Relaxed structures from a DFT study of these cases:
- an O vacancy with added F near the interface of Al2O3 on Si(001)
- an O vacancy near the interface of Al2O3 on Si(001)

They can include metastable forms and reference structures, such as a clean host or a free molecule. Learned potentials proposed many of the starting structures, and made any amorphous part.

A periodic cell (Al54FH4O92Si104, net moment 1 μB), relaxed in r2SCAN:
255
Lattice="10.8885 0 0 0 10.8885 0 0.0498 0.3116 31.9149" pbc="T T T"
O 4.063 7.105 0.085
Si 8.379 2.584 0.549
Si 0.257 5.309 0.504
Si 5.128 5.931 0.526
Si 6.022 10.441 0.484
Si 7.757 8.776 0.613
Si 10.708 0.434 0.68
Si 2.586 3.212 0.654
Si 3.066 8.265 0.691
Si 6.883 1.342 1.837
Si 1.407 6.972 1.783
Si 6.835 6.985 1.816
Si 1.461 1.564 1.919
Si 9.595 4.171 1.855
Si 9.51 9.695 1.872
Si 4.122 4.351 1.963
Si 4.333 9.687 1.982
Si 5.537 2.853 3.132
Si 8.238 5.604 3.137
Si 2.87 0.175 3.206
Si 0.063 8.322 3.153
Si 8.233 0.142 3.333
Si 0.043 2.865 3.296
Si 2.731 5.672 3.289
Si 5.573 8.28 3.35
Si 6.887 4.231 4.514
Si 9.591 6.967 4.541
Si 1.45 9.688 4.52
Si 4.185 1.552 4.577
Si 1.414 4.258 4.621
Si 4.138 6.969 4.646
Si 9.602 1.508 4.652
Si 6.912 9.651 4.688
Si 0.109 0.138 5.935
Si 2.806 2.891 5.944
Si 8.23 2.903 5.94
Si 0.056 5.625 5.949
Si 5.527 5.575 5.921
Si 2.785 8.353 5.948
Si 5.528 0.176 5.963
Si 8.282 8.295 5.992
Si 1.452 1.508 7.303
Si 6.896 1.538 7.322
Si 4.173 4.242 7.299
Si 9.592 4.252 7.304
Si 6.883 6.933 7.309
Si 1.44 6.979 7.309
Si 4.155 9.697 7.308
Si 9.652 9.681 7.313
Si 0.069 2.873 8.646
Si 2.805 0.153 8.672
Si 8.284 0.164 8.657
Si 5.53 2.905 8.668
Si 2.822 5.611 8.653
Si 8.247 5.595 8.678
Si 0.104 8.338 8.681
Si 5.524 8.323 8.654
Si 4.176 1.522 9.992
Si 1.438 4.242 9.983
Si 6.892 4.251 10.049
Si 4.182 6.96 10.042
Si 9.611 6.984 10.004
Si 6.915 9.685 9.998
Si 9.62 1.52 10.059
Si 1.459 9.683 10.057
Si 5.575 0.194 11.327
Si 2.795 2.864 11.32
Si 0.089 5.625 11.329
Si 0.103 0.15 11.425
Si 8.223 2.872 11.412
Si 5.581 5.644 11.425
Si 2.816 8.308 11.408
Si 8.258 8.322 11.38
Si 4.187 4.196 12.637
Si 9.588 4.309 12.676
Si 4.252 9.706 12.652
Si 1.495 1.522 12.754
Si 6.87 1.505 12.805
Si 1.428 6.928 12.752
Si 6.953 7.011 12.844
Si 9.601 9.663 12.764
Si 0.051 2.955 13.972
Si 2.866 5.522 13.989
Si 2.946 11.02 14.049
Si 5.437 2.869 14.113
Si 0.032 8.268 14.126
Si 5.608 8.496 14.128
Si 8.324 5.602 14.199
Si 8.219 10.998 14.157
Si 4.2 6.999 15.224
Si 9.706 1.485 15.314
Si 1.545 9.619 15.292
Si 1.49 4.179 15.355
Si 6.786 4.266 15.428
Si 4.191 1.472 15.595
Si 9.628 6.967 15.677
Si 6.87 9.835 15.732
Si 0.608 0.518 16.354
O 8.947 2.17 16.624
Si 2.216 2.262 16.562
Si 5.71 5.949 16.62
Si 2.718 8.111 16.591
Si 0.544 5.799 16.736
Si 7.399 2.568 16.924
Si 7.988 8.152 17.017
Si 5.842 0.695 17.145
O 1.614 6.995 17.143
O 6.861 6.953 17.28
H 0.116 0.304 17.752
H 4.965 5.371 17.763
O 3.579 8.723 17.797
O 2.154 2.353 18.237
O 0.432 5.044 18.199
F 7.665 3.35 18.425
O 8.505 8.736 18.43
O 5.225 0.541 18.822
Al 1.047 3.613 19.229
Al 1.544 0.844 19.264
O 1.459 10.016 19.294
Al 3.669 8.292 19.453
O 8.702 0.609 19.642
Al 6.934 0.806 19.584
O 2.491 4.653 19.622
O 5.364 7.616 19.626
O 0.27 2.052 19.657
Al 1.131 6.036 19.754
O 5.466 4.65 19.925
O 7.874 5.565 19.876
Al 6.23 6.188 20.029
O 2.209 7.468 20.016
Al 8.607 9.6 19.964
O 10.657 7.187 20.111
Al 7.358 3.822 20.349
Al 4.359 0.247 20.441
O 6.514 2.252 20.448
Al 0.817 8.77 20.367
O 6.884 10.112 20.448
O 2.8 1.061 20.526
Al 9.77 1.615 20.635
Al 3.89 4.4 20.61
O 0.233 4.659 20.566
Al 9.095 6.588 20.714
O 4.229 9.427 20.697
O 10.134 9.621 20.822
Al 5.929 8.692 21.034
O 8.951 3.132 21.135
O 8.068 8.055 21.11
O 4.078 3.008 21.674
O 6.066 6.618 21.799
O 5.157 0.694 21.986
O 10.57 0.938 22.041
O 3.388 5.479 22.022
Al 2.72 1.909 22.073
O 6.843 4.044 22.15
O 1.345 9.216 22.125
Al 5.764 2.448 22.185
Al 10.416 4.42 22.153
O 9.04 5.654 22.25
O 1.456 3.131 22.389
Al 10.607 10.038 22.524
Al 4.619 6.457 22.779
O 6.157 9.108 22.792
Al 8.195 8.416 22.901
Al 6.626 10.894 22.944
O 7.316 1.646 22.981
Al 8.278 3.1 23.009
Al 2.141 4.642 22.995
O 0.687 5.604 23.062
Al 7.19 5.574 23.158
O 9.977 8.296 23.2
O 3.937 7.95 23.28
O 8.311 10.19 23.261
O 2.115 0.898 23.36
O 10.019 3.151 23.438
Al 2.391 8.769 23.424
Al 0.365 1.786 23.542
O 5.244 2.715 24.018
O 5.453 5.567 24.02
Al 10.88 6.985 23.97
O 7.633 7.14 23.988
O 10.694 10.837 24.246
O 7.923 4.336 24.349
Al 4.942 9.164 24.309
O 2.96 4.108 24.437
O 5.707 10.81 24.55
O 1.438 7.837 24.592
Al 4.712 4.202 24.743
O 3.172 9.762 24.732
Al 9.085 10.487 24.849
Al 2.115 0.447 25.112
Al 5.037 1.401 25.14
O 0.996 2.06 25.322
O 10.222 6.154 25.374
Al 8.844 5.061 25.625
O 3.406 1.57 25.74
Al 7.369 7.679 25.678
O 5.675 8.27 25.671
O 8.518 9.052 25.72
Al 2.267 3.171 25.881
O 8.533 0.623 26.195
Al 1.968 8.435 26.216
O 1.392 10.216 26.435
O 4.454 4.346 26.514
O 1.819 4.932 26.527
O 7.689 6.094 26.468
O 5.845 2.022 26.593
O 9.852 4.222 26.832
O 3.436 7.438 26.785
Al 0.259 5.742 26.931
Al 3.344 5.703 27.09
Al 7.333 1.379 27.192
O 0.769 7.52 27.195
Al 5.15 8.105 27.439
Al 8.2 9.752 27.387
Al 4.691 2.869 27.704
O 7.226 8.286 27.699
O 2.687 2.911 27.765
Al 0.376 10.857 27.752
Al 9.653 2.976 28.012
O 9.908 9.718 27.98
O 7.94 2.654 28.193
Al 7.59 6.587 28.194
O 7.025 10.89 28.222
O 5.628 6.543 28.282
O 10.587 1.512 28.35
O 4.654 9.432 28.388
O 9.417 6.879 28.537
Al 10.618 8.128 28.502
O 0.506 5.224 28.694
O 4.395 1.355 28.784
O 3.288 5.28 28.876
O 1.775 10.929 28.922
Al 2.666 1.536 28.956
O 5.575 3.776 28.973
Al 1.882 4.191 28.96
Al 5.427 10.759 29.127
O 7.942 5.221 29.309
Al 4.979 5.4 29.434
Al 7.257 3.639 29.548
Al 9.795 5.405 29.628
O 9.897 3.514 29.695
O 1.62 2.667 29.931
O 0.559 8.567 29.896
Al 10.82 2.058 30.196
Al 1.399 9.93 30.373
O 5.708 10.938 30.835
O 0.384 0.408 31.027
O 5.545 5.549 31.035
H 8.226 8.719 31.14
O 7.535 3.156 31.162
O 10.291 6.029 31.163
H 3.464 2.921 31.486
O 2.649 9.622 31.47
O 9.792 1.979 31.879
O 1.53 4.585 31.897

A periodic cell (Al54FH4O92Si104, charge -1), relaxed in r2SCAN:
255
Lattice="10.8885 0 0 0 10.8885 0 0.0498 0.3116 31.9149" pbc="T T T"
O 1.414 4.222 0.05
O 4.013 7.087 0.11
Si 8.352 2.574 0.548
Si 0.209 5.283 0.529
Si 5.091 5.92 0.536
Si 5.991 10.41 0.503
Si 7.723 8.747 0.642
Si 10.678 0.441 0.675
Si 2.538 3.174 0.691
Si 3.023 8.243 0.73
Si 6.851 1.325 1.838
Si 1.361 6.947 1.809
Si 6.788 6.963 1.846
Si 9.541 4.156 1.88
Si 9.481 9.689 1.875
Si 1.414 1.536 1.957
Si 4.088 4.327 1.971
Si 4.298 9.665 2.01
Si 5.497 2.827 3.147
Si 2.823 0.141 3.234
Si 8.184 5.578 3.167
Si 0.016 8.303 3.172
Si 8.191 0.123 3.345
Si 10.877 2.842 3.32
Si 2.691 5.642 3.307
Si 5.527 8.254 3.38
Si 6.837 4.202 4.543
Si 4.138 1.525 4.595
Si 1.366 4.232 4.641
Si 9.539 6.946 4.561
Si 1.4 9.659 4.551
Si 9.55 1.485 4.682
Si 4.089 6.94 4.673
Si 6.867 9.629 4.707
Si 0.056 0.11 5.966
Si 5.47 0.143 5.984
Si 2.753 2.86 5.965
Si 8.176 2.876 5.974
Si 5.474 5.544 5.951
Si 10.89 5.597 5.968
Si 2.731 8.321 5.978
Si 8.228 8.268 6.015
Si 1.399 1.483 7.335
Si 6.832 1.504 7.343
Si 4.117 4.207 7.324
Si 9.544 4.227 7.338
Si 1.38 6.948 7.333
Si 6.831 6.905 7.339
Si 9.592 9.65 7.341
Si 4.094 9.668 7.341
Si 2.739 0.121 8.714
Si 8.218 0.135 8.679
Si 0.02 2.846 8.688
Si 5.461 2.857 8.694
Si 2.759 5.575 8.671
Si 8.192 5.565 8.715
Si 0.039 8.3 8.708
Si 5.466 8.291 8.685
Si 4.109 1.488 10.044
Si 1.395 4.216 10.029
Si 6.853 9.66 10.028
Si 9.553 1.487 10.082
Si 6.833 4.193 10.063
Si 4.114 6.919 10.058
Si 9.557 6.952 10.051
Si 1.37 9.654 10.091
Si 5.519 0.163 11.377
Si 2.735 2.833 11.388
Si 8.166 2.831 11.446
Si 0.034 5.584 11.378
Si 5.51 5.575 11.419
Si 2.734 8.267 11.414
Si 8.204 8.313 11.414
Si 10.886 0.112 11.472
Si 4.16 4.149 12.705
Si 9.534 4.257 12.72
Si 4.157 9.661 12.655
Si 1.369 1.504 12.791
Si 1.359 6.915 12.796
Si 6.894 6.938 12.791
Si 6.832 1.461 12.865
Si 9.488 9.66 12.864
Si 2.795 5.478 14.007
Si 5.492 8.341 14.042
Si 2.829 10.985 14.023
Si 10.797 2.873 14.089
Si 5.496 2.887 14.195
Si 8.254 5.584 14.187
Si 10.845 8.262 14.184
Si 8.144 11.009 14.325
Si 4.149 6.907 15.254
Si 1.4 4.162 15.355
Si 1.42 9.676 15.352
Si 4.108 1.456 15.49
Si 9.415 1.679 15.629
Si 6.948 4.184 15.562
Si 9.575 6.893 15.704
Si 6.713 9.559 15.658
Si 0.452 0.61 16.433
Si 2.173 2.272 16.535
Si 5.704 5.846 16.643
Si 2.675 8.115 16.571
Si 0.507 5.776 16.772
Si 5.384 0.175 17.024
Si 7.932 8.048 17.041
Si 8.617 3.464 17.116
O 1.555 7.027 17.13
O 6.779 6.889 17.416
F 6.955 0.842 17.511
H 4.872 5.261 17.717
O 3.605 8.73 17.726
H 0.319 0.288 17.896
O 2.247 2.388 18.198
O 0.571 5.061 18.255
O 8.518 8.754 18.375
O 4.793 0.378 18.504
O 7.795 2.967 18.562
Al 7.349 1.258 19.235
Al 1.857 0.881 19.317
Al 1.201 3.618 19.272
O 1.829 9.997 19.424
O 8.961 0.636 19.543
Al 3.479 8.74 19.463
O 2.617 4.686 19.636
Al 1.239 6.071 19.739
O 5.322 7.746 19.733
O 0.527 2.024 19.793
O 7.918 5.648 19.788
O 5.571 4.715 19.857
Al 8.658 9.709 19.877
Al 6.272 6.319 19.978
O 2.254 7.545 20.022
O 10.712 7.205 20.084
Al 7.338 3.846 20.157
O 6.902 10.373 20.151
Al 4.807 0.585 20.339
O 6.232 2.084 20.331
Al 0.871 8.771 20.391
O 3.126 1.274 20.473
Al 9.935 1.627 20.635
Al 4.019 4.476 20.618
O 0.375 4.664 20.597
Al 9.097 6.698 20.613
O 4.336 9.758 20.646
Al 5.948 8.998 20.846
O 10.231 9.689 20.767
O 8.903 3.033 21.011
O 8.103 8.209 21.012
O 4.233 3.181 21.791
O 6.221 6.531 21.791
O 6.927 4.017 22.039
O 3.472 5.591 21.997
O 10.568 0.956 22.144
Al 3.034 1.879 22.115
Al 10.502 4.65 22.142
O 1.39 9.189 22.133
O 5.132 0.814 22.186
O 9.086 5.747 22.15
Al 5.852 2.513 22.255
O 1.704 3.125 22.402
Al 10.679 10.037 22.541
Al 4.751 6.527 22.727
O 6.258 9.21 22.658
Al 8.401 3.128 22.839
Al 8.182 8.48 22.828
O 7.408 1.692 22.956
Al 2.274 4.693 22.96
Al 6.69 10.972 23.017
Al 7.254 5.589 23.056
O 0.807 5.684 23.051
O 9.99 8.298 23.131
O 4.044 8.018 23.236
O 2.17 0.876 23.278
O 10.152 3.293 23.258
O 8.378 10.226 23.326
Al 0.569 1.994 23.362
Al 2.46 8.766 23.412
O 7.674 7.18 23.926
O 5.525 5.601 24
Al 0.045 7.047 23.951
O 5.352 2.757 24.102
O 8.035 4.366 24.229
Al 4.979 9.206 24.299
O 10.881 10.624 24.32
O 3.026 4.202 24.47
O 1.501 7.846 24.591
O 5.773 10.812 24.603
O 3.194 9.757 24.741
Al 4.789 4.258 24.755
Al 9.229 10.417 24.883
Al 2.002 0.408 25.02
Al 5.024 1.397 25.14
O 0.994 2.119 25.192
O 10.284 6.162 25.338
O 3.364 1.546 25.638
Al 8.892 5.07 25.557
Al 7.416 7.674 25.612
O 5.728 8.284 25.639
Al 2.32 3.137 25.816
O 8.605 8.998 25.752
O 8.584 0.567 26.205
Al 2.028 8.462 26.209
O 7.734 6.096 26.42
O 4.537 4.358 26.528
O 1.446 10.228 26.484
O 5.83 1.957 26.622
O 1.862 4.885 26.62
O 9.879 4.223 26.786
O 3.487 7.44 26.763
Al 0.288 5.756 26.911
Al 3.424 5.709 27.079
Al 7.354 1.34 27.167
O 0.815 7.526 27.185
Al 5.213 8.113 27.419
Al 8.238 9.734 27.39
O 2.76 2.86 27.708
Al 4.732 2.866 27.72
O 7.233 8.285 27.704
Al 0.413 10.849 27.78
Al 9.669 2.975 27.967
O 9.942 9.717 28.006
O 7.957 2.647 28.139
Al 7.615 6.582 28.154
O 7.065 10.878 28.24
O 10.622 1.524 28.319
O 5.652 6.526 28.253
O 4.684 9.432 28.368
O 9.435 6.89 28.523
Al 10.658 8.121 28.495
O 0.498 5.235 28.68
O 4.428 1.355 28.825
Al 1.901 4.199 28.783
O 3.325 5.267 28.854
Al 2.7 1.542 28.958
O 5.614 3.77 28.985
O 1.8 10.94 28.964
Al 5.454 10.75 29.129
O 7.959 5.221 29.277
Al 5.009 5.394 29.427
Al 7.305 3.625 29.52
Al 9.805 5.408 29.611
O 9.878 3.508 29.662
O 1.629 2.717 29.852
O 0.587 8.562 29.899
Al 10.846 2.087 30.169
Al 1.398 9.938 30.396
O 5.7 10.888 30.848
O 0.379 0.434 31.024
O 5.535 5.572 31.039
O 7.53 3.155 31.148
O 10.269 6.003 31.168
H 8.182 8.682 31.169
H 3.39 2.857 31.518
O 2.609 9.624 31.532
O 9.777 1.992 31.878

A periodic cell (Al54FH4O92Si104, charge -1), relaxed in r2SCAN:
255
Lattice="10.8885 0 0 0 10.8885 0 0.0498 0.3116 31.9149" pbc="T T T"
O 1.379 4.177 0.082
O 3.974 7.064 0.119
Si 8.345 2.571 0.541
Si 0.198 5.271 0.544
Si 5.062 5.904 0.538
Si 5.97 10.409 0.501
Si 10.666 0.447 0.655
Si 2.509 3.14 0.728
Si 2.994 8.231 0.735
Si 7.687 8.729 0.651
Si 6.829 1.322 1.835
Si 1.337 6.932 1.829
Si 9.51 4.151 1.887
Si 6.746 6.95 1.861
Si 9.459 9.68 1.86
Si 1.373 1.516 1.991
Si 4.06 4.31 1.984
Si 4.268 9.654 2.011
Si 5.457 2.8 3.162
Si 8.136 5.556 3.18
Si 10.857 8.282 3.179
Si 2.779 0.109 3.251
Si 8.156 0.102 3.343
Si 10.828 2.826 3.338
Si 2.655 5.618 3.326
Si 5.48 8.237 3.392
Si 4.088 1.496 4.613
Si 6.788 4.178 4.561
Si 9.487 6.924 4.577
Si 1.348 9.632 4.568
Si 9.498 1.464 4.696
Si 1.318 4.209 4.661
Si 4.043 6.92 4.692
Si 6.822 9.609 4.717
Si 5.411 0.105 6.004
Si 10.884 0.08 5.984
Si 2.694 2.824 5.987
Si 8.117 2.844 5.995
Si 5.417 5.513 5.972
Si 10.83 5.566 5.989
Si 8.167 8.238 6.036
Si 2.67 8.288 5.996
Si 4.054 4.175 7.346
Si 1.332 1.448 7.362
Si 6.763 1.472 7.36
Si 9.479 4.194 7.365
Si 1.317 6.918 7.354
Si 6.766 6.87 7.367
Si 4.027 9.627 7.37
Si 9.525 9.622 7.363
Si 8.136 0.099 8.699
Si 5.39 2.816 8.717
Si 10.831 2.803 8.721
Si 2.684 5.534 8.693
Si 8.118 5.523 8.749
Si 5.383 8.236 8.722
Si 10.856 8.264 8.729
Si 2.662 10.966 8.745
Si 6.763 9.623 10.048
Si 4.031 1.45 10.067
Si 9.457 1.446 10.116
Si 6.757 4.142 10.101
Si 1.317 4.183 10.055
Si 4.031 6.852 10.108
Si 9.483 6.92 10.076
Si 1.286 9.61 10.129
Si 5.424 0.114 11.407
Si 2.652 2.793 11.408
Si 10.833 5.54 11.409
Si 8.113 8.278 11.428
Si 8.071 2.779 11.506
Si 5.42 5.488 11.479
Si 2.641 8.207 11.452
Si 10.773 10.948 11.503
Si 4.059 9.608 12.683
Si 1.254 1.479 12.783
Si 4.078 4.04 12.792
Si 9.444 4.224 12.766
Si 1.258 6.86 12.846
Si 6.816 6.891 12.798
Si 6.726 1.39 12.924
Si 9.359 9.618 12.913
Si 2.703 5.406 14.046
Si 2.675 10.937 13.995
Si 10.714 2.838 14.123
Si 5.438 8.303 14.052
Si 8.152 5.555 14.226
Si 10.687 8.191 14.223
Si 5.357 2.711 14.326
Si 8.015 10.953 14.416
Si 4.081 6.868 15.236
Si 1.23 9.675 15.314
Si 1.316 4.111 15.418
Si 3.931 1.196 15.61
Si 6.825 4.133 15.563
Si 9.313 1.658 15.659
Si 9.462 6.837 15.816
Si 6.574 9.489 15.764
Si 2.574 8.148 16.429
Si 0.302 0.568 16.524
Si 2.076 2.197 16.593
Si 5.568 5.761 16.667
Si 0.475 5.781 16.823
Si 8.601 3.567 17.03
O 1.553 7.054 17.13
Si 4.761 10.356 17.136
Si 7.79 8.003 17.171
O 3.62 9.005 17.46
F 6.839 0.86 17.582
O 6.64 6.759 17.591
H 4.675 5.156 17.676
H 0.082 11.03 17.936
O 2.321 2.384 18.232
O 0.576 5.091 18.311
O 8.269 8.761 18.52
O 7.834 3.189 18.564
O 4.719 10.715 18.718
Al 7.317 1.537 19.052
Al 1.286 3.658 19.291
O 1.902 10.064 19.35
Al 1.921 0.941 19.396
Al 3.609 8.939 19.442
O 2.735 4.74 19.517
O 5.306 7.964 19.523
O 8.757 0.693 19.627
Al 6.293 6.507 19.621
O 0.513 2.062 19.71
Al 1.378 6.128 19.744
O 5.684 4.845 19.779
O 8.001 5.853 19.75
O 2.354 7.653 19.857
Al 8.517 9.767 20.034
Al 7.519 4.134 20.145
O 10.828 7.228 20.116
O 6.116 1.958 20.246
Al 0.93 8.835 20.333
Al 4.929 0.419 20.472
O 3.219 1.219 20.508
Al 4.122 4.533 20.541
Al 9.92 1.662 20.579
O 0.601 4.69 20.679
Al 9.197 6.808 20.66
O 10.239 9.735 20.671
O 6.798 10.299 20.749
O 8.999 3.17 20.957
O 4.269 9.631 20.984
O 8.208 8.23 21.129
Al 5.856 8.748 21.126
O 6.091 6.832 21.584
O 4.288 3.251 21.729
O 3.47 5.626 21.907
O 10.649 0.979 22.018
O 6.983 4.115 21.951
Al 5.898 2.561 22.147
O 9.149 5.747 22.119
O 1.4 9.236 22.075
Al 3.197 1.817 22.158
Al 10.568 4.639 22.15
O 5.056 0.902 22.286
O 1.812 3.028 22.459
Al 10.67 10.078 22.478
Al 4.717 6.584 22.656
O 7.447 1.718 22.771
Al 8.455 3.15 22.798
Al 6.751 10.941 22.801
Al 2.326 4.656 22.889
Al 8.259 8.504 22.909
O 6.303 9.122 22.898
Al 7.323 5.624 23.035
O 0.862 5.662 23.092
O 10.063 8.33 23.147
O 10.206 3.247 23.239
O 8.466 10.282 23.205
O 2.263 0.77 23.284
O 4.047 8.031 23.296
Al 0.616 1.877 23.373
Al 2.534 8.933 23.358
O 5.602 5.643 23.841
Al 0.153 7.089 23.944
O 7.765 7.145 23.934
O 5.502 2.862 24.033
O 8.098 4.383 24.187
O 10.835 10.821 24.224
Al 5.093 9.239 24.331
O 3.123 4.284 24.419
O 1.563 7.975 24.54
O 5.924 10.871 24.569
Al 4.88 4.332 24.689
O 3.32 9.795 24.804
Al 9.218 10.531 24.809
Al 5.214 1.478 25.049
Al 2.228 0.492 25.057
O 1.147 2.128 25.194
O 10.346 6.217 25.329
Al 8.961 5.105 25.521
O 3.552 1.655 25.575
Al 7.482 7.696 25.617
O 5.799 8.285 25.666
O 8.613 9.081 25.656
Al 2.433 3.21 25.76
O 8.64 0.632 26.189
Al 2.134 8.535 26.151
O 7.794 6.105 26.407
O 1.528 10.311 26.432
O 4.62 4.435 26.469
O 5.95 2.052 26.572
O 1.925 4.922 26.593
O 9.941 4.256 26.758
O 3.561 7.482 26.75
Al 0.349 5.812 26.895
Al 3.483 5.756 27.032
O 0.91 7.584 27.143
Al 7.425 1.394 27.169
Al 8.302 9.791 27.325
Al 5.274 8.138 27.419
O 2.857 2.899 27.657
Al 4.814 2.915 27.655
O 7.354 8.316 27.672
Al 0.476 10.907 27.72
O 10.013 9.759 27.918
Al 9.737 3.024 27.955
Al 7.698 6.612 28.138
O 8.032 2.685 28.155
O 7.128 10.915 28.217
O 10.685 1.568 28.296
O 5.748 6.58 28.273
Al 10.724 8.171 28.431
O 4.757 9.453 28.373
O 9.535 6.901 28.464
Al 1.979 4.231 28.715
O 0.575 5.266 28.657
O 4.512 1.389 28.768
O 3.394 5.31 28.806
Al 2.783 1.578 28.909
O 5.678 3.817 28.942
O 1.857 10.984 28.937
Al 5.522 10.785 29.11
O 8.035 5.265 29.282
Al 5.066 5.431 29.403
Al 7.361 3.672 29.508
Al 9.887 5.443 29.594
O 9.956 3.546 29.659
O 1.712 2.756 29.799
O 0.595 8.623 29.864
Al 10.929 2.125 30.135
Al 1.429 9.982 30.366
O 5.708 10.911 30.843
O 0.423 0.486 31.011
O 5.526 5.569 31.042
O 7.544 3.179 31.135
O 10.307 6.029 31.166
H 8.135 8.65 31.179
O 2.592 9.618 31.538
H 3.352 2.793 31.569
O 9.765 1.993 31.878
